Relaxed crystal structures

Y4MgAg3 (Pmmm), relaxed in r2SCAN:
{"group": "Pmmm", "cell": {"a": 3.68, "b": 5.18, "c": 10.33}, "sites": [["Y", "1a", 0, 0, 0], ["Y", "1c", 0, 0, 0.5], ["Y", "2r", 0, 0.5, 0.2596], ["Mg", "1f", 0.5, 0.5, 0], ["Ag", "1h", 0.5, 0.5, 0.5], ["Ag", "2s", 0.5, 0, 0.2408]]}

Y13Mg2 (P-1), relaxed in r2SCAN:
{"group": "P-1", "cell": {"a": 6.76, "b": 8.711, "c": 9.136, "alpha": 65.22, "beta": 80.35, "gamma": 82.87}, "sites": [["Y", "1a", 0, 0, 0], ["Y", "2i", 0.1294, 0.4752, 0.7461], ["Y", "2i", 0.1891, 0.2307, 0.1579], ["Y", "2i", 0.2509, 0.9435, 0.575], ["Y", "2i", 0.3086, 0.6645, 0.9724], ["Y", "2i", 0.3655, 0.4136, 0.3924], ["Y", "2i", 0.4935, 0.137, 0.7944], ["Mg", "2i", 0.0591, 0.7591, 0.384]]}

Y13Mg2 (C2/m), relaxed in r2SCAN:
{"group": "C2/m", "cell": {"a": 6.202, "b": 17.952, "c": 8.892, "beta": 103.08}, "sites": [["Y", "2a", 0, 0, 0], ["Y", "4g", 0, 0.2012, 0], ["Y", "4g", 0, 0.4017, 0], ["Mg", "4i", 0.7715, 0, 0.3289], ["Y", "8j", 0.7741, 0.2011, 0.3323], ["Y", "8j", 0.7684, 0.403, 0.3368]]}

CaY3Mg8 (P3m1), relaxed in r2SCAN:
{"group": "P3m1", "cell": {"a": 6.086, "c": 9.893}, "sites": [["Ca", "1a", 0, 0, 0], ["Y", "1a", 0, 0, 0.3781], ["Y", "1b", "1/3", "2/3", 0.4993], ["Y", "1b", "1/3", "2/3", 0.8674], ["Mg", "1c", "2/3", "1/3", 0.434], ["Mg", "1c", "2/3", "1/3", 0.9346], ["Mg", "3d", 0.4957, 0.5043, 0.1886], ["Mg", "3d", 0.8363, 0.1637, 0.6833]]}

La3Y2Mg3 (Immm), relaxed in r2SCAN:
{"group": "Immm", "cell": {"a": 3.875, "b": 5.684, "c": 23.096}, "sites": [["La", "2a", 0, 0, 0], ["La", "4j", 0.5, 0, 0.3749], ["Y", "4i", 0, 0, 0.2348], ["Mg", "2c", 0.5, 0.5, 0], ["Mg", "4j", 0.5, 0, 0.1215]]}

CaY2Mg5 (Cmmm), relaxed in r2SCAN:
{"group": "Cmmm", "cell": {"a": 7.713, "b": 10.67, "c": 5.285}, "sites": [["Ca", "2a", 0, 0, 0], ["Y", "4j", 0, 0.2601, 0.5], ["Mg", "2b", 0.5, 0, 0], ["Mg", "4e", 0.25, 0.25, 0], ["Mg", "4h", 0.2535, 0, 0.5]]}
